Relaxed surfaces of Sm3O4F (R-3m)

Miller indices refer to the conventional cell with roughly a = 3.9 Å, c = 55.0 Å. A slab's termination, or an adsorbate's site, needn't be the most stable one. Unless it was free, the lattice is the bulk crystal's, which may come from another functional.

A (0001) slab (2 F, 8 O and 6 Sm atoms), relaxed in r2SCAN:
16
Lattice="3.82 0 0 -1.91 3.3082 0 0 0 32.3634" pbc="T T F"
F 0 0 7.743
Sm 1.91 1.103 8.85
O 0 2.205 9.476
O 1.91 1.103 11.178
Sm 0 2.205 11.797
O 0 0 13.251
Sm 1.91 1.103 14.706
O 0 2.205 15.315
O 1.91 1.103 17.048
Sm 0 2.205 17.658
O 0 0 19.112
Sm 1.91 1.103 20.567
O 0 2.205 21.186
O 1.91 1.103 22.888
Sm 0 2.205 23.513
F 0 0 24.62
